Relaxed structures: Cmce Ga(111) on P63/mmc Mg(0001)

4 cells of Ga(111) on 12 of Mg(0001), with [10-1] along [11-20]; the film is strained by −0.4% and −0.7% in the plane and +0.6% along its normal. The learned potential PET-MAD placed the film on the substrate, for up to three pairs of terminations. DFT then relaxed up to 6 Å on each side of the interface, with the rest of the substrate held and the rest of the film rigid, and the same atoms of each slab alone.

The interface (Ga64Mg60), relaxed in r2SCAN+rVV10:
124
Lattice="-6.2835 0 0 0 -16.3251 0 0 0 35.84" pbc="T T F"
Mg -4.713 -15.418 6.783
Mg -1.571 -15.418 6.783
Mg -3.142 -12.697 6.783
Mg 0 -12.697 6.783
Mg -4.713 -9.976 6.783
Mg -1.571 -9.976 6.783
Mg -3.142 -7.255 6.783
Mg 0 -7.255 6.783
Mg -4.713 -4.534 6.783
Mg -1.571 -4.534 6.783
Mg -3.142 -1.814 6.783
Mg 0 -1.814 6.783
Mg -6.282 -14.512 9.4
Mg -3.14 -14.512 9.4
Mg -4.711 -11.791 9.4
Mg -1.57 -11.791 9.4
Mg -6.282 -9.07 9.4
Mg -3.14 -9.07 9.4
Mg -4.711 -6.35 9.4
Mg -1.57 -6.35 9.4
Mg -6.282 -3.629 9.4
Mg -3.14 -3.629 9.4
Mg -4.711 -0.908 9.4
Mg -1.57 -0.908 9.4
Mg -4.713 -15.418 11.997
Mg -1.571 -15.418 11.997
Mg -3.142 -12.697 11.997
Mg 0 -12.697 11.997
Mg -4.713 -9.976 11.997
Mg -1.571 -9.976 11.997
Mg -3.142 -7.256 11.997
Mg 0 -7.256 11.997
Mg -4.713 -4.535 11.997
Mg -1.571 -4.535 11.997
Mg -3.142 -1.814 11.997
Mg 0 -1.814 11.997
Mg -6.211 -9.068 14.546
Mg -4.788 -0.91 14.503
Mg -3.217 -14.514 14.594
Mg -0.1 -14.492 14.567
Mg -4.736 -11.815 14.62
Mg -1.599 -11.813 14.61
Mg -3.071 -9.062 14.562
Mg -4.625 -6.328 14.607
Mg -1.476 -6.338 14.576
Mg -3.102 -3.661 14.592
Mg -1.625 -0.893 14.6
Mg -6.249 -3.634 14.676
Mg -4.98 -15.503 16.991
Mg -3.426 -1.818 16.968
Mg -4.452 -10.004 17.129
Mg -1.337 -10.002 17.05
Mg -6.042 -7.326 17.108
Mg -2.945 -7.312 17.118
Mg -0.285 -1.861 17.226
Mg -1.818 -15.448 17.29
Mg -6.272 -12.736 17.269
Mg -3.131 -12.725 17.27
Mg -1.594 -4.585 17.284
Mg -4.716 -4.553 17.355
Ga -3.913 -14.695 19.287
Ga -5.956 -10.724 19.279
Ga -1.169 -6.588 19.282
Ga -2.346 -2.58 19.267
Ga -0.248 -14.556 19.499
Ga -4.982 -2.318 19.496
Ga -2.318 -10.505 19.57
Ga -3.783 -6.297 19.571
Ga -4.209 -8.765 19.828
Ga -0.713 -0.657 19.879
Ga -2.276 -12.93 20.079
Ga -5.702 -4.666 20.072
Ga -5.016 -12.635 20.608
Ga -0.53 -8.622 20.56
Ga -3.369 -0.441 20.559
Ga -1.989 -4.552 20.678
Ga -5.512 -1.334 22.038
Ga -0.816 -13.581 22.149
Ga -2.556 -9.533 22.07
Ga -4.045 -5.446 22.145
Ga -3.398 -13.388 22.627
Ga -5.088 -9.27 22.563
Ga -0.312 -5.214 22.647
Ga -1.785 -1.119 22.571
Ga -3.893 -15.786 22.979
Ga -5.491 -11.674 23.005
Ga -0.828 -7.612 22.98
Ga -2.368 -3.483 23.023
Ga -0.209 -15.552 23.513
Ga -1.824 -11.428 23.526
Ga -3.41 -7.408 23.508
Ga -4.958 -3.265 23.506
Ga -3.848 -12.418 25.059
Ga -5.418 -8.336 25.059
Ga -0.706 -4.255 25.059
Ga -2.277 -0.174 25.059
Ga -0.209 -12.255 25.474
Ga -1.78 -8.174 25.474
Ga -3.351 -4.092 25.474
Ga -4.921 -0.011 25.474
Ga -0.649 -14.612 26.069
Ga -2.22 -10.53 26.069
Ga -3.791 -6.449 26.069
Ga -5.362 -2.368 26.069
Ga -3.247 -14.423 26.378
Ga -4.818 -10.342 26.378
Ga -0.105 -6.26 26.378
Ga -1.676 -2.179 26.378
Ga -5.254 -15.376 27.936
Ga -0.542 -11.294 27.936
Ga -2.113 -7.213 27.936
Ga -3.683 -3.132 27.936
Ga -1.782 -15.088 28.678
Ga -3.353 -11.006 28.678
Ga -4.924 -6.925 28.678
Ga -0.211 -2.844 28.678
Ga -3.67 -13.441 28.837
Ga -5.241 -9.36 28.837
Ga -0.528 -5.279 28.837
Ga -2.099 -1.197 28.837
Ga -6.277 -13.367 29.102
Ga -1.565 -9.285 29.102
Ga -3.136 -5.204 29.102
Ga -4.707 -1.123 29.102

The strained slab of Cmce Ga(111) alone (Ga64), relaxed in r2SCAN+rVV10:
64
Lattice="-6.2835 0 0 0 -16.3251 0 0 0 24" pbc="T T F"
Ga -4.291 -14.635 7.002
Ga -1.149 -6.475 7.005
Ga -0.478 -14.529 7.66
Ga -3.621 -6.368 7.66
Ga -2.469 -13.016 7.787
Ga -5.611 -4.855 7.788
Ga -2.08 -10.576 7.945
Ga -5.67 -10.597 7.974
Ga -3.926 -8.779 8.026
Ga -5.221 -2.415 7.95
Ga -2.527 -2.431 7.976
Ga -0.782 -0.615 8.029
Ga -0.576 -8.413 8.497
Ga -3.723 -0.249 8.497
Ga -5.027 -12.828 8.713
Ga -1.887 -4.664 8.711
Ga -0.882 -13.594 10.137
Ga -4.024 -5.433 10.137
Ga -2.462 -9.447 10.302
Ga -5.604 -1.285 10.306
Ga -5.075 -9.25 10.598
Ga -1.934 -1.088 10.598
Ga -3.446 -13.379 10.695
Ga -0.305 -5.217 10.694
Ga -3.908 -15.76 11.072
Ga -5.47 -11.663 11.061
Ga -0.766 -7.598 11.072
Ga -2.328 -3.501 11.06
Ga -0.253 -15.486 11.609
Ga -1.807 -11.47 11.573
Ga -3.394 -7.325 11.609
Ga -4.949 -3.309 11.573
Ga -3.846 -12.414 13.142
Ga -5.417 -8.333 13.142
Ga -0.705 -4.252 13.142
Ga -2.276 -0.17 13.142
Ga -0.208 -12.251 13.557
Ga -1.779 -8.17 13.557
Ga -3.35 -4.089 13.557
Ga -4.921 -0.007 13.557
Ga -0.648 -14.608 14.152
Ga -2.219 -10.527 14.152
Ga -3.79 -6.446 14.152
Ga -5.361 -2.364 14.152
Ga -3.246 -14.419 14.461
Ga -4.817 -10.338 14.461
Ga -0.104 -6.257 14.461
Ga -1.675 -2.175 14.461
Ga -5.253 -15.372 16.019
Ga -0.541 -11.291 16.019
Ga -2.112 -7.21 16.019
Ga -3.683 -3.128 16.019
Ga -1.781 -15.084 16.761
Ga -3.352 -11.003 16.761
Ga -4.923 -6.921 16.761
Ga -0.21 -2.84 16.761
Ga -3.669 -13.438 16.919
Ga -5.24 -9.356 16.919
Ga -0.527 -5.275 16.919
Ga -2.098 -1.194 16.919
Ga -6.276 -13.363 17.185
Ga -1.564 -9.282 17.185
Ga -3.135 -5.2 17.185
Ga -4.705 -1.119 17.185
